Relaxed structures from a DFT study of Hf on Mo's site beside a vacancy of Se in free-standing monolayer 2H-MoSe2

They can include metastable forms and reference structures, such as a clean host or a free molecule. Learned potentials proposed many of the starting structures, and made any amorphous part.

A slab (HfMo35Se71, net moment 2 μB), relaxed in HSE06:
107
Lattice="19.6876 0 0 -9.8438 17.05 0 0 0 19" pbc="T T F"
Se 3.314 1.918 7.843
Se 16.374 1.92 7.84
Se 0 1.997 7.767
Se -1.681 4.769 7.821
Se 1.681 4.769 7.822
Se -8.127 16.03 7.828
Se 8.128 16.03 7.827
Se 6.576 1.905 7.911
Se 9.843 1.903 7.927
Se 13.11 1.905 7.91
Se 4.936 4.749 7.911
Se 8.208 4.744 7.928
Se 11.479 4.744 7.928
Se 14.751 4.751 7.909
Se -3.292 7.589 7.902
Se 0 7.586 7.89
Se 3.292 7.589 7.903
Se 6.568 7.581 7.926
Se 9.844 7.581 7.936
Se 13.119 7.582 7.926
Se -4.916 10.41 7.923
Se -1.639 10.421 7.908
Se 1.64 10.421 7.908
Se 4.916 10.41 7.923
Se 8.203 10.415 7.928
Se 11.485 10.415 7.927
Se -6.519 13.22 7.891
Se 6.519 13.22 7.891
Se -3.267 13.257 7.913
Se 0 13.26 7.914
Se 3.267 13.257 7.913
Se 9.844 13.266 7.939
Se -4.887 16.102 7.896
Se -1.628 16.105 7.91
Se 1.627 16.104 7.91
Se 4.887 16.102 7.896
Mo -1.649 2.891 9.427
Mo 1.648 2.89 9.427
Mo 3.305 0.038 9.508
Mo 16.383 0.039 9.505
Hf 0 0.056 9.452
Mo 4.914 2.848 9.546
Mo 14.773 2.849 9.544
Mo 0 5.645 9.494
Mo -3.274 5.692 9.544
Mo 3.274 5.691 9.544
Mo -1.643 8.52 9.55
Mo 8.116 14.167 9.55
Mo 6.579 0.004 9.557
Mo 9.844 0.001 9.569
Mo 13.108 0.004 9.555
Mo 8.201 2.849 9.575
Mo 11.486 2.849 9.574
Mo 6.564 5.689 9.575
Mo 9.843 5.687 9.584
Mo 13.123 5.689 9.574
Mo -4.918 8.518 9.572
Mo 1.643 8.52 9.55
Mo 4.918 8.519 9.572
Mo 8.199 8.528 9.583
Mo 11.488 8.529 9.583
Mo -6.553 11.359 9.573
Mo -3.272 11.364 9.567
Mo 0 11.362 9.562
Mo 3.272 11.364 9.567
Mo 6.553 11.36 9.573
Mo 9.844 11.362 9.575
Mo -8.115 14.167 9.551
Mo -4.913 14.202 9.556
Mo -1.636 14.212 9.565
Mo 1.636 14.212 9.564
Mo 4.913 14.202 9.555
Se 3.196 1.915 11.146
Se 16.489 1.915 11.146
Se 6.545 1.898 11.21
Se 9.844 1.897 11.222
Se 13.143 1.898 11.208
Se -1.607 4.686 11.154
Se 1.606 4.686 11.153
Se 4.906 4.735 11.203
Se 8.198 4.737 11.23
Se 11.489 4.738 11.229
Se 14.781 4.735 11.203
Se 0 7.533 11.172
Se -3.267 7.566 11.21
Se 3.266 7.567 11.211
Se 6.555 7.577 11.23
Se 9.844 7.581 11.233
Se 13.132 7.577 11.23
Se -4.909 10.412 11.221
Se -1.634 10.406 11.211
Se 1.634 10.407 11.212
Se 4.909 10.413 11.221
Se 8.2 10.426 11.23
Se 11.487 10.425 11.23
Se -6.525 13.247 11.231
Se 6.525 13.248 11.231
Se -3.274 13.264 11.213
Se 0 13.258 11.213
Se 3.274 13.265 11.213
Se 9.844 13.294 11.18
Se -8.159 16.106 11.189
Se -4.927 16.127 11.185
Se -1.64 16.105 11.218
Se 1.641 16.106 11.217
Se 4.928 16.128 11.183
Se 8.157 16.106 11.188

A slab (HfMo35Se71), relaxed in HSE06:
107
Lattice="19.6876 0 0 -9.8438 17.05 0 0 0 19" pbc="T T F"
Se 3.349 1.919 7.84
Se 16.338 1.919 7.84
Se -1.702 4.797 7.84
Se 1.702 4.796 7.84
Se -8.071 15.989 7.751
Se 8.07 15.989 7.752
Se 6.592 1.908 7.909
Se 9.844 1.903 7.93
Se 13.096 1.908 7.91
Se 4.946 4.762 7.926
Se 8.211 4.751 7.939
Se 11.476 4.751 7.939
Se 14.742 4.762 7.926
Se -3.296 7.599 7.923
Se 0 7.578 7.92
Se 3.295 7.599 7.923
Se 6.569 7.588 7.943
Se 9.844 7.584 7.949
Se 13.118 7.588 7.943
Se -4.912 10.406 7.934
Se -1.638 10.414 7.927
Se 1.637 10.414 7.927
Se 4.912 10.407 7.934
Se 8.199 10.409 7.938
Se 11.488 10.409 7.938
Se -6.524 13.207 7.902
Se -3.265 13.245 7.919
Se 3.264 13.245 7.919
Se 6.523 13.207 7.902
Se 9.844 13.237 7.921
Se 0 13.251 7.925
Se -4.869 16.09 7.892
Se -1.624 16.097 7.914
Se 1.623 16.097 7.914
Se 4.869 16.09 7.892
Se 0 1.947 8.054
Mo 1.721 2.935 9.446
Mo 17.966 2.935 9.445
Hf 9.844 16.836 9.395
Mo 3.318 0.034 9.486
Mo 16.369 0.034 9.486
Mo 4.936 2.849 9.549
Mo 14.751 2.849 9.549
Mo 0 5.636 9.528
Mo -8.152 14.168 9.534
Mo 8.152 14.168 9.534
Mo 6.585 0.005 9.555
Mo 9.844 -0.001 9.573
Mo 13.102 0.005 9.555
Mo 8.206 2.85 9.58
Mo 11.481 2.85 9.58
Mo -3.281 5.706 9.569
Mo 3.281 5.706 9.569
Mo 6.57 5.695 9.589
Mo 9.844 5.689 9.596
Mo 13.117 5.695 9.589
Mo -4.92 8.524 9.592
Mo -1.646 8.518 9.575
Mo 1.646 8.518 9.574
Mo 4.92 8.524 9.592
Mo 8.202 8.528 9.598
Mo 11.485 8.528 9.598
Mo -6.546 11.35 9.583
Mo -3.272 11.359 9.582
Mo 0 11.358 9.579
Mo 3.272 11.359 9.582
Mo 6.545 11.35 9.583
Mo 9.844 11.36 9.579
Mo -4.909 14.197 9.555
Mo -1.636 14.206 9.572
Mo 1.636 14.206 9.572
Mo 4.909 14.197 9.556
Se 3.24 1.903 11.153
Se 6.558 1.894 11.214
Se 9.844 1.893 11.228
Se 13.129 1.894 11.214
Se 16.448 1.904 11.153
Se -1.631 4.704 11.187
Se 1.631 4.704 11.187
Se 4.92 4.734 11.214
Se 8.203 4.737 11.242
Se 11.485 4.737 11.242
Se 14.768 4.734 11.214
Se 0 7.531 11.197
Se -3.276 7.577 11.237
Se 3.276 7.577 11.237
Se 6.561 7.582 11.247
Se 9.844 7.583 11.249
Se 13.126 7.582 11.247
Se -4.911 10.418 11.24
Se -1.635 10.409 11.231
Se 1.635 10.409 11.231
Se 4.91 10.418 11.24
Se 8.202 10.429 11.239
Se 11.486 10.43 11.239
Se -6.545 13.255 11.217
Se -3.279 13.265 11.222
Se 0 13.259 11.225
Se 3.279 13.265 11.222
Se 6.545 13.255 11.218
Se 9.844 13.291 11.181
Se -8.141 16.102 11.197
Se -4.927 16.125 11.173
Se -1.641 16.103 11.221
Se 1.641 16.103 11.221
Se 4.927 16.125 11.173
Se 8.141 16.103 11.197

A slab (HfMo35Se71, net moment 4 μB), relaxed in HSE06:
107
Lattice="19.6876 0 0 -9.8438 17.05 0 0 0 19" pbc="T T F"
Se 3.358 1.866 7.809
Se 16.33 1.866 7.809
Se 0 2.003 7.847
Se -1.669 4.851 7.772
Se 1.67 4.851 7.773
Se -8.102 16.031 7.811
Se 8.102 16.032 7.812
Se 6.595 1.894 7.893
Se 9.844 1.895 7.912
Se 13.093 1.894 7.893
Se 8.212 4.741 7.914
Se 11.476 4.741 7.914
Se 4.941 4.752 7.886
Se 14.746 4.752 7.886
Se -3.297 7.615 7.893
Se 0 7.618 7.887
Se 3.297 7.615 7.893
Se 6.57 7.587 7.917
Se 9.844 7.581 7.925
Se 13.118 7.587 7.917
Se -4.918 10.419 7.919
Se -1.64 10.433 7.912
Se 1.64 10.433 7.912
Se 4.918 10.419 7.919
Se 8.201 10.413 7.928
Se 11.487 10.413 7.928
Se -6.546 13.228 7.915
Se -3.268 13.249 7.917
Se 3.268 13.249 7.917
Se 6.546 13.228 7.915
Se 9.844 13.241 7.912
Se 0 13.258 7.918
Se -4.857 16.071 7.883
Se -1.623 16.094 7.911
Se 1.623 16.094 7.911
Se 4.857 16.071 7.883
Mo 1.747 2.961 9.363
Mo 17.941 2.961 9.364
Mo 4.93 2.838 9.517
Mo 14.758 2.838 9.517
Mo -3.279 5.703 9.515
Mo 0 5.685 9.488
Mo 3.279 5.703 9.516
Mo -1.645 8.533 9.55
Mo 1.646 8.533 9.55
Mo -6.486 17.03 9.509
Mo 6.486 17.03 9.509
Hf 9.844 16.997 9.45
Mo 6.582 0 9.551
Mo 9.844 0.002 9.566
Mo 13.106 0 9.551
Mo 8.208 2.843 9.561
Mo 11.48 2.843 9.561
Mo 6.564 5.687 9.556
Mo 9.844 5.685 9.571
Mo 13.124 5.687 9.556
Mo -4.923 8.528 9.567
Mo 4.923 8.528 9.567
Mo 8.204 8.522 9.577
Mo 11.484 8.522 9.577
Mo -6.55 11.353 9.575
Mo -3.277 11.363 9.572
Mo 0 11.367 9.57
Mo 3.277 11.363 9.572
Mo 6.55 11.353 9.575
Mo 9.844 11.363 9.575
Mo -4.906 14.202 9.56
Mo -1.635 14.205 9.57
Mo 1.635 14.205 9.57
Mo 4.906 14.202 9.56
Mo 8.194 14.175 9.55
Mo 11.493 14.175 9.55
Se 3.219 1.897 11.121
Se 16.469 1.897 11.121
Se -1.622 4.701 11.138
Se 1.622 4.701 11.138
Se 6.549 1.902 11.196
Se 9.844 1.898 11.216
Se 13.139 1.902 11.196
Se 4.902 4.73 11.174
Se 8.198 4.736 11.214
Se 11.49 4.736 11.214
Se 14.786 4.73 11.174
Se -3.274 7.566 11.199
Se 0 7.554 11.174
Se 3.274 7.566 11.2
Se 6.558 7.571 11.219
Se 9.844 7.574 11.228
Se 13.13 7.571 11.219
Se -4.913 10.412 11.227
Se -1.637 10.41 11.218
Se 1.637 10.41 11.218
Se 4.914 10.412 11.227
Se 8.201 10.417 11.226
Se 11.487 10.417 11.226
Se -6.556 13.255 11.212
Se -3.276 13.258 11.221
Se 0 13.258 11.223
Se 3.276 13.258 11.221
Se 6.556 13.255 11.212
Se 9.844 13.269 11.209
Se -8.138 16.113 11.206
Se -4.895 16.104 11.2
Se -1.637 16.106 11.216
Se 1.637 16.106 11.216
Se 4.895 16.104 11.2
Se 8.138 16.113 11.205

A slab (HfMo35Se71), relaxed in HSE06:
107
Lattice="19.6876 0 0 -9.8438 17.05 0 0 0 19" pbc="T T F"
Se 3.315 1.92 7.843
Se 16.373 1.92 7.844
Se 0 1.998 7.766
Se -1.681 4.768 7.823
Se 1.681 4.768 7.823
Se -8.128 16.03 7.828
Se 8.127 16.03 7.828
Se 6.577 1.905 7.912
Se 9.844 1.902 7.928
Se 13.111 1.905 7.913
Se 4.937 4.75 7.911
Se 8.208 4.743 7.929
Se 11.479 4.743 7.93
Se 14.751 4.75 7.911
Se -3.292 7.589 7.904
Se 0 7.585 7.891
Se 3.291 7.589 7.904
Se 6.568 7.581 7.927
Se 9.844 7.58 7.938
Se 13.12 7.581 7.927
Se -4.916 10.409 7.924
Se -1.64 10.421 7.909
Se 1.639 10.421 7.909
Se 4.916 10.41 7.924
Se 8.202 10.415 7.928
Se 11.485 10.415 7.928
Se -6.519 13.22 7.891
Se 6.518 13.22 7.891
Se -3.267 13.257 7.914
Se 0 13.26 7.915
Se 3.267 13.256 7.914
Se 9.843 13.266 7.941
Se -4.888 16.102 7.897
Se -1.628 16.104 7.911
Se 1.628 16.104 7.911
Se 4.888 16.102 7.898
Mo -1.649 2.89 9.429
Mo 1.649 2.89 9.429
Mo 3.304 0.039 9.507
Mo 16.383 0.039 9.508
Hf -0.001 0.058 9.453
Mo 4.915 2.849 9.546
Mo 14.772 2.849 9.547
Mo 0 5.645 9.495
Mo -3.274 5.691 9.546
Mo 3.274 5.691 9.545
Mo 6.579 0.004 9.557
Mo 9.844 0 9.571
Mo 13.109 0.003 9.557
Mo 8.201 2.848 9.576
Mo 11.486 2.848 9.576
Mo 6.564 5.689 9.575
Mo 9.844 5.686 9.585
Mo 13.123 5.689 9.576
Mo -4.918 8.518 9.573
Mo -1.643 8.52 9.551
Mo 1.643 8.52 9.551
Mo 4.918 8.518 9.573
Mo 8.199 8.528 9.584
Mo 11.488 8.528 9.584
Mo -6.553 11.36 9.574
Mo -3.272 11.363 9.568
Mo 0 11.361 9.563
Mo 3.272 11.363 9.568
Mo 6.553 11.359 9.575
Mo 9.844 11.361 9.576
Mo -8.114 14.166 9.551
Mo -4.914 14.202 9.557
Mo -1.636 14.211 9.565
Mo 1.635 14.211 9.566
Mo 4.913 14.202 9.557
Mo 8.113 14.166 9.552
Se 3.198 1.915 11.147
Se 16.489 1.915 11.147
Se 6.545 1.897 11.21
Se 9.844 1.896 11.223
Se 13.142 1.897 11.21
Se -1.607 4.686 11.155
Se 1.607 4.686 11.155
Se 4.906 4.735 11.205
Se 8.198 4.737 11.231
Se 11.489 4.737 11.231
Se 14.781 4.735 11.205
Se 0 7.532 11.173
Se -3.267 7.566 11.212
Se 3.266 7.566 11.211
Se 6.556 7.577 11.231
Se 9.844 7.581 11.234
Se 13.132 7.577 11.231
Se -4.909 10.412 11.222
Se -1.634 10.406 11.212
Se 1.633 10.406 11.212
Se 4.908 10.412 11.222
Se 8.2 10.425 11.231
Se 11.487 10.425 11.231
Se -6.525 13.247 11.233
Se 6.524 13.247 11.233
Se -3.274 13.264 11.214
Se 0 13.257 11.215
Se 3.274 13.264 11.214
Se 9.844 13.293 11.18
Se -8.159 16.107 11.19
Se -4.928 16.127 11.184
Se -1.641 16.105 11.218
Se 1.64 16.105 11.219
Se 4.928 16.127 11.184
Se 8.158 16.107 11.19

A slab (HfMo35Se71, charge +2), relaxed in HSE06:
107
Lattice="19.6876 0 0 -9.8438 17.05 0 0 0 19" pbc="T T F"
Se -8.034 15.996 7.733
Se 8.034 15.996 7.729
Se -1.7 4.812 7.849
Se 1.7 4.815 7.847
Se 3.345 1.928 7.862
Se 6.598 1.915 7.922
Se 9.844 1.905 7.944
Se 13.09 1.915 7.923
Se 16.342 1.928 7.864
Se 4.948 4.762 7.942
Se 14.74 4.762 7.942
Se -3.296 7.602 7.94
Se 0 7.583 7.94
Se 3.296 7.602 7.941
Se -4.909 10.406 7.943
Se -1.639 10.421 7.945
Se 1.64 10.421 7.945
Se 4.91 10.406 7.945
Se 8.194 10.398 7.946
Se 11.494 10.397 7.945
Se -6.529 13.208 7.923
Se -3.262 13.25 7.934
Se 6.53 13.209 7.924
Se 9.843 13.206 7.897
Se 0.001 13.254 7.941
Se 3.263 13.25 7.935
Se -4.848 16.093 7.899
Se -1.621 16.103 7.935
Se 1.622 16.102 7.935
Se 4.85 16.093 7.9
Se 8.211 4.753 7.954
Se 11.477 4.753 7.954
Se 6.571 7.588 7.955
Se 9.844 7.577 7.956
Se 13.117 7.587 7.955
Se 0.001 1.955 8.082
Hf 9.839 16.779 9.345
Mo 3.332 0.016 9.499
Mo 16.358 0.018 9.5
Mo 1.724 2.979 9.466
Mo 17.965 2.975 9.47
Mo 0.001 5.629 9.548
Mo 8.206 14.172 9.533
Mo 11.481 14.172 9.532
Mo 6.582 0.017 9.575
Mo 9.845 0.007 9.595
Mo 13.107 0.017 9.575
Mo 4.942 2.846 9.566
Mo 14.745 2.847 9.567
Mo 8.21 2.852 9.599
Mo 11.477 2.853 9.599
Mo -3.278 5.704 9.589
Mo 3.278 5.704 9.589
Mo 6.568 5.699 9.606
Mo 9.844 5.691 9.613
Mo 13.119 5.699 9.606
Mo -4.922 8.526 9.608
Mo -1.648 8.525 9.593
Mo 1.649 8.525 9.593
Mo 4.924 8.526 9.609
Mo 8.21 8.523 9.612
Mo 11.478 8.524 9.611
Mo -6.544 11.342 9.595
Mo 6.545 11.343 9.596
Mo -3.28 11.366 9.599
Mo 0.001 11.363 9.599
Mo 3.28 11.366 9.6
Mo 9.845 11.356 9.586
Mo -4.904 14.211 9.571
Mo -1.634 14.209 9.593
Mo 1.635 14.209 9.593
Mo 4.906 14.211 9.572
Se 3.231 1.915 11.166
Se 6.563 1.902 11.239
Se 13.124 1.902 11.239
Se 16.453 1.915 11.168
Se -1.631 4.723 11.224
Se 1.631 4.723 11.224
Se 4.923 4.734 11.233
Se 14.765 4.735 11.233
Se 0 7.538 11.215
Se -6.564 13.262 11.215
Se -3.281 13.269 11.244
Se 3.282 13.27 11.244
Se 6.565 13.263 11.216
Se 9.844 13.268 11.207
Se -8.152 16.125 11.185
Se -4.915 16.127 11.201
Se -1.641 16.109 11.242
Se 1.642 16.109 11.243
Se 4.917 16.128 11.201
Se 8.154 16.127 11.19
Se 9.844 1.898 11.254
Se 8.203 4.741 11.261
Se 11.485 4.741 11.261
Se -3.279 7.582 11.256
Se 3.279 7.582 11.256
Se 6.566 7.584 11.266
Se 9.844 7.579 11.271
Se 13.123 7.585 11.266
Se -4.913 10.42 11.262
Se -1.639 10.415 11.251
Se 1.639 10.416 11.252
Se 4.914 10.42 11.262
Se 8.202 10.423 11.253
Se 11.487 10.423 11.253
Se 0 13.261 11.25

A slab (HfMo35Se71, charge -1, net moment 1 μB), relaxed in r2SCAN+rVV10:
107
Lattice="19.822 0 0 -9.911 17.1663 0 0 0 19" pbc="T T F"
Se 3.329 1.925 7.824
Se 16.493 1.925 7.825
Se 0 1.983 7.772
Se -1.687 4.8 7.805
Se 1.687 4.801 7.804
Se -8.188 16.146 7.777
Se 8.187 16.146 7.777
Se 6.617 1.916 7.89
Se 9.911 1.913 7.908
Se 13.205 1.916 7.891
Se 4.966 4.78 7.891
Se 8.262 4.775 7.911
Se 11.56 4.775 7.912
Se 14.856 4.78 7.892
Se -3.312 7.64 7.887
Se 0 7.64 7.872
Se 3.312 7.64 7.887
Se 6.61 7.634 7.91
Se 9.911 7.633 7.918
Se 13.212 7.634 7.91
Se -4.95 10.484 7.903
Se -1.651 10.492 7.892
Se 1.651 10.492 7.892
Se 4.949 10.484 7.903
Se 8.257 10.487 7.91
Se 11.565 10.487 7.91
Se -6.587 13.323 7.884
Se -3.294 13.344 7.893
Se 0 13.348 7.896
Se 3.294 13.344 7.894
Se 6.587 13.323 7.884
Se 9.911 13.343 7.897
Se -4.924 16.205 7.871
Se -1.642 16.211 7.892
Se 1.642 16.211 7.893
Se 4.924 16.205 7.872
Mo -1.642 2.908 9.413
Mo 1.642 2.908 9.412
Hf 9.911 17.153 9.418
Mo 3.322 0.026 9.484
Mo 6.617 0.002 9.541
Mo 13.204 0.001 9.542
Mo 16.5 0.026 9.485
Mo 4.944 2.866 9.53
Mo 14.877 2.866 9.531
Mo -3.292 5.727 9.534
Mo 0 5.69 9.484
Mo 3.292 5.727 9.533
Mo -1.652 8.578 9.54
Mo 1.652 8.578 9.54
Mo -8.231 14.284 9.528
Mo -4.948 14.301 9.541
Mo 4.948 14.301 9.541
Mo 8.23 14.284 9.528
Mo 9.911 -0.002 9.556
Mo 8.255 2.864 9.561
Mo 11.567 2.864 9.562
Mo 6.604 5.727 9.562
Mo 9.911 5.724 9.572
Mo 13.217 5.726 9.563
Mo -4.949 8.58 9.562
Mo 4.948 8.58 9.561
Mo 8.256 8.585 9.571
Mo 11.566 8.585 9.571
Mo -6.593 11.437 9.56
Mo -3.296 11.44 9.555
Mo 0 11.439 9.551
Mo 3.296 11.44 9.556
Mo 6.593 11.437 9.56
Mo 9.911 11.444 9.56
Mo -1.649 14.303 9.552
Mo 1.648 14.304 9.552
Se 3.208 1.919 11.131
Se 16.614 1.919 11.132
Se 6.583 1.907 11.201
Se 9.911 1.906 11.215
Se 13.238 1.907 11.202
Se -1.611 4.712 11.151
Se 1.612 4.712 11.15
Se 4.935 4.762 11.197
Se 8.252 4.767 11.222
Se 11.569 4.767 11.223
Se 14.887 4.762 11.198
Se -3.288 7.616 11.206
Se 0 7.586 11.171
Se 3.288 7.616 11.206
Se 6.599 7.63 11.223
Se 9.911 7.633 11.228
Se 13.223 7.63 11.224
Se -4.944 10.488 11.218
Se -1.646 10.479 11.207
Se 1.646 10.478 11.207
Se 4.944 10.488 11.218
Se 8.256 10.501 11.221
Se 11.566 10.501 11.221
Se 0 13.348 11.209
Se -6.6 13.356 11.205
Se -3.304 13.355 11.207
Se 3.303 13.355 11.207
Se 6.6 13.356 11.205
Se 9.911 13.379 11.186
Se -8.231 16.236 11.185
Se -4.971 16.234 11.173
Se -1.656 16.213 11.208
Se 1.656 16.213 11.209
Se 4.971 16.233 11.174
Se 8.232 16.236 11.186

A slab (HfMo35Se71, charge -1, net moment 3 μB), relaxed in r2SCAN+rVV10:
107
Lattice="19.822 0 0 -9.911 17.1663 0 0 0 19" pbc="T T F"
Se 3.374 1.903 7.802
Se 16.45 1.883 7.794
Se -0.005 2.006 7.812
Se 1.679 4.826 7.803
Se -1.677 4.879 7.765
Se -8.186 16.144 7.782
Se 8.193 16.164 7.826
Se 6.633 1.908 7.892
Se 9.908 1.907 7.908
Se 13.185 1.907 7.884
Se 4.969 4.779 7.892
Se 8.263 4.773 7.912
Se 11.553 4.773 7.91
Se 14.849 4.782 7.878
Se 6.611 7.636 7.917
Se 9.908 7.634 7.923
Se 13.207 7.64 7.912
Se -3.317 7.663 7.887
Se 0.005 7.659 7.88
Se 3.314 7.653 7.888
Se -4.953 10.494 7.913
Se -1.651 10.502 7.903
Se 1.652 10.5 7.905
Se 4.952 10.489 7.914
Se 8.257 10.489 7.923
Se 11.563 10.49 7.923
Se -6.592 13.328 7.906
Se -3.293 13.345 7.907
Se 0 13.348 7.909
Se 3.293 13.34 7.906
Se 6.596 13.327 7.906
Se 9.915 13.34 7.909
Se -4.919 16.199 7.884
Se -1.639 16.205 7.9
Se 1.636 16.204 7.901
Se 4.903 16.184 7.875
Mo 1.741 2.882 9.398
Mo 18.078 2.969 9.352
Hf 0.078 0.001 9.452
Mo 3.332 0.021 9.502
Mo 6.626 -0.002 9.55
Mo 13.199 0.001 9.547
Mo 4.959 2.85 9.528
Mo 14.864 2.853 9.513
Mo -3.299 5.738 9.514
Mo -0.003 5.716 9.489
Mo 3.295 5.739 9.524
Mo -1.652 8.589 9.548
Mo 8.249 14.289 9.549
Mo 6.554 17.149 9.501
Mo 8.262 2.863 9.565
Mo 11.561 2.86 9.561
Mo 6.609 5.724 9.563
Mo 9.909 5.723 9.574
Mo 13.214 5.725 9.556
Mo -4.955 8.587 9.566
Mo 1.657 8.588 9.55
Mo 4.949 8.584 9.569
Mo 8.257 8.584 9.58
Mo 11.562 8.583 9.578
Mo -6.596 11.438 9.575
Mo -3.297 11.443 9.569
Mo 0 11.443 9.566
Mo 3.299 11.442 9.57
Mo 6.595 11.437 9.575
Mo 9.909 11.445 9.576
Mo -8.245 14.282 9.55
Mo -4.944 14.301 9.556
Mo -1.646 14.304 9.565
Mo 1.649 14.301 9.566
Mo 4.942 14.299 9.556
Mo -0.001 17.164 9.564
Se 16.599 1.911 11.119
Se -1.628 4.723 11.137
Se 1.628 4.702 11.132
Se 3.245 1.907 11.159
Se 6.593 1.907 11.206
Se 9.912 1.907 11.221
Se 13.235 1.912 11.2
Se 4.932 4.759 11.187
Se 8.253 4.766 11.226
Se 11.57 4.766 11.22
Se 14.889 4.757 11.179
Se -3.293 7.615 11.203
Se 0.002 7.599 11.18
Se 3.29 7.614 11.212
Se 6.599 7.624 11.228
Se 9.91 7.628 11.235
Se 13.221 7.623 11.225
Se -4.946 10.487 11.23
Se -1.647 10.481 11.221
Se 1.648 10.481 11.222
Se 4.946 10.485 11.232
Se 8.255 10.495 11.234
Se 11.565 10.494 11.233
Se 0 13.349 11.225
Se -6.6 13.356 11.218
Se -3.301 13.355 11.223
Se 3.3 13.351 11.224
Se 6.603 13.356 11.218
Se 9.915 13.371 11.213
Se -8.212 16.235 11.231
Se -4.958 16.23 11.188
Se -1.652 16.213 11.22
Se 1.652 16.215 11.218
Se 4.942 16.219 11.197
Se 8.228 16.248 11.185

A slab (HfMo35Se71, charge -1, net moment 1 μB), relaxed in HSE06:
107
Lattice="19.6876 0 0 -9.8438 17.05 0 0 0 19" pbc="T T F"
Se 3.31 1.914 7.834
Se 16.378 1.914 7.835
Se 0 1.976 7.779
Se -1.678 4.766 7.811
Se 1.678 4.767 7.81
Se -8.122 16.033 7.78
Se 8.122 16.033 7.78
Se 6.574 1.903 7.899
Se 9.844 1.9 7.916
Se 13.113 1.903 7.9
Se 4.934 4.749 7.899
Se 8.207 4.743 7.919
Se 11.481 4.743 7.919
Se 14.753 4.749 7.899
Se -3.29 7.589 7.893
Se 0 7.587 7.879
Se 3.29 7.59 7.893
Se 6.566 7.583 7.917
Se 9.844 7.581 7.925
Se 13.121 7.583 7.917
Se -4.916 10.413 7.91
Se -1.64 10.421 7.899
Se 1.64 10.421 7.899
Se 4.915 10.413 7.91
Se 8.201 10.416 7.917
Se 11.487 10.416 7.917
Se -6.541 13.232 7.892
Se 6.54 13.232 7.892
Se -3.271 13.255 7.901
Se 0 13.259 7.904
Se 3.271 13.255 7.901
Se 9.844 13.254 7.907
Se -4.89 16.097 7.883
Se -1.63 16.101 7.901
Se 1.63 16.101 7.901
Se 4.89 16.097 7.883
Mo -1.641 2.892 9.416
Mo 1.641 2.893 9.415
Hf 9.843 17.028 9.426
Mo 3.303 0.029 9.49
Mo 6.575 0.002 9.543
Mo 13.113 0.002 9.544
Mo 16.385 0.029 9.491
Mo 4.913 2.849 9.532
Mo 14.774 2.848 9.533
Mo 0 5.649 9.484
Mo -3.271 5.69 9.533
Mo 3.271 5.69 9.533
Mo -1.642 8.52 9.54
Mo 1.641 8.52 9.539
Mo -8.172 14.184 9.53
Mo -4.913 14.204 9.542
Mo 4.913 14.203 9.543
Mo 8.171 14.184 9.53
Mo 9.844 -0.001 9.558
Mo 8.2 2.847 9.563
Mo 11.487 2.846 9.563
Mo 6.561 5.689 9.563
Mo 9.844 5.686 9.573
Mo 13.126 5.689 9.563
Mo -4.916 8.522 9.561
Mo 4.915 8.522 9.561
Mo 8.201 8.527 9.571
Mo 11.487 8.527 9.571
Mo -6.548 11.359 9.56
Mo -3.274 11.363 9.556
Mo 0 11.361 9.551
Mo 3.273 11.363 9.556
Mo 6.548 11.359 9.56
Mo 9.844 11.365 9.56
Mo -1.637 14.207 9.553
Mo 1.637 14.207 9.553
Se 3.195 1.907 11.128
Se 16.493 1.907 11.129
Se -1.604 4.685 11.144
Se 1.604 4.685 11.144
Se 6.541 1.896 11.196
Se 9.844 1.894 11.209
Se 13.147 1.895 11.196
Se 4.903 4.733 11.191
Se 8.197 4.737 11.217
Se 11.491 4.737 11.217
Se 14.785 4.733 11.191
Se 0 7.534 11.162
Se -3.266 7.566 11.198
Se 3.266 7.566 11.198
Se 6.555 7.579 11.216
Se 9.844 7.582 11.221
Se 13.133 7.579 11.216
Se -4.91 10.417 11.211
Se -1.635 10.407 11.2
Se 1.634 10.407 11.2
Se 4.91 10.417 11.211
Se 8.2 10.429 11.214
Se 11.487 10.429 11.214
Se -6.553 13.263 11.199
Se -3.281 13.264 11.201
Se 0 13.257 11.202
Se 3.28 13.264 11.201
Se 6.553 13.263 11.2
Se 9.844 13.288 11.177
Se -8.165 16.116 11.191
Se -4.935 16.123 11.169
Se -1.644 16.103 11.204
Se 1.643 16.103 11.204
Se 4.935 16.123 11.169
Se 8.165 16.115 11.191
